Relaxed structures from a DFT study of SiH2(NHtBu)2 adsorbed on a free monolayer of h-BN

They can include metastable forms and reference structures, such as a clean host or a free molecule. Learned potentials proposed many of the starting structures, and made any amorphous part.

A slab (B25C8H22N27Si), relaxed in r2SCAN+rVV10 with the first atom held:
83
Lattice="12.5026 0 0 -6.2513 10.8276 0 0 0 24" pbc="T T F"
B 0 1.444 5.028
N 1.25 0.723 4.994
N 3.751 0.723 4.983
N 6.251 0.723 4.985
N 8.752 0.723 5.042
N 11.252 0.723 5.045
B 2.499 1.441 4.992
B 5.002 1.445 4.987
B 7.501 1.445 5.022
N 0 2.888 5.04
N 2.501 2.888 5.018
N 5.001 2.889 5.001
N 7.501 2.889 5.038
B 1.248 3.611 5.034
B 3.752 3.611 5.012
B 6.252 3.611 5.03
N 1.25 5.054 5.044
N 3.75 5.054 5.035
B 2.5 5.776 5.045
B 5.002 5.777 5.05
N -2.5 7.22 5.048
B -3.751 7.941 5.041
B -1.251 7.942 5.037
B 1.25 7.942 5.05
N -3.751 9.385 5.013
N -1.25 9.385 5.003
N 1.25 9.385 5.037
N 6.252 9.385 5.045
B -5.001 10.107 5.02
B -2.501 10.106 4.997
B -0.001 10.107 5.006
B 2.5 10.107 5.045
B 10.002 1.445 5.05
N 10.002 2.889 5.057
B -1.251 3.61 5.057
B 8.752 3.611 5.056
N -1.25 5.054 5.064
N 6.251 5.054 5.051
N 8.752 5.054 5.065
B -2.501 5.776 5.063
B -0.001 5.776 5.056
B 7.502 5.776 5.061
N 0 7.22 5.052
N 2.5 7.22 5.057
N 5.001 7.22 5.061
N 7.502 7.22 5.057
B 3.751 7.942 5.059
B 6.252 7.942 5.057
N 3.751 9.385 5.057
B 5.002 10.107 5.05
H 5.027 0.25 7.522
H 2.946 2.33 7.465
H 4.741 4.098 7.672
H 2.259 4.663 7.724
H -2.393 8.809 7.794
H -4.078 10.792 7.751
H 0.306 10.284 7.911
H -0.836 8.061 8.185
C -0.562 10.791 8.341
N 3.018 2.188 8.464
C -1.701 8.582 8.607
H 6.023 0.876 8.836
C 4.701 3.945 8.754
C 2.261 4.487 8.804
Si 2.594 0.628 9.018
H 5.469 3.218 9.022
H 1.266 4.143 9.093
C 3.316 3.439 9.171
H 4.934 4.896 9.238
H 2.461 5.441 9.299
H -2.204 7.905 9.302
C -1.278 9.871 9.326
N -2.45 10.575 9.872
H 1.469 0.625 9.993
H 0.548 9.009 10.119
C -0.34 9.531 10.481
C 3.293 3.192 10.677
H -2.785 10.136 10.72
H 4.023 2.43 10.956
H 2.306 2.861 11.004
H -0.026 10.441 10.997
H 3.533 4.114 11.208
H -0.839 8.88 11.204

The free adsorbate (C8H22N2Si), relaxed in r2SCAN+rVV10:
33
C8H22N2Si
Si -1.499 -0.527 -0.46
H -1.814 -1.079 -1.807
H -2.722 -0.536 0.39
C 0.525 -3.604 -0.39
C 0.819 -2.169 0.065
C 1.473 -1.398 -1.079
C 1.761 -2.194 1.269
N -0.427 -1.5 0.459
H 1.441 -4.126 -0.675
H 0.049 -4.169 0.416
H -0.153 -3.598 -1.245
H 1.686 -0.37 -0.783
H 2.407 -1.883 -1.366
H 0.826 -1.371 -1.959
H 2.695 -2.704 1.025
H 1.299 -2.72 2.108
H 1.992 -1.177 1.59
H -0.836 -1.923 1.281
C -1.804 3.248 -0.224
C -0.686 2.221 -0.017
C -0.638 1.809 1.452
C 0.656 2.837 -0.418
N -0.938 1.041 -0.852
H -1.861 3.545 -1.274
H -2.767 2.82 0.059
H -1.633 4.147 0.373
H -1.589 1.375 1.769
H 0.148 1.074 1.625
H -0.445 2.684 2.075
H 0.653 3.109 -1.477
H 1.466 2.125 -0.253
H 0.863 3.741 0.16
H -0.949 1.27 -1.836
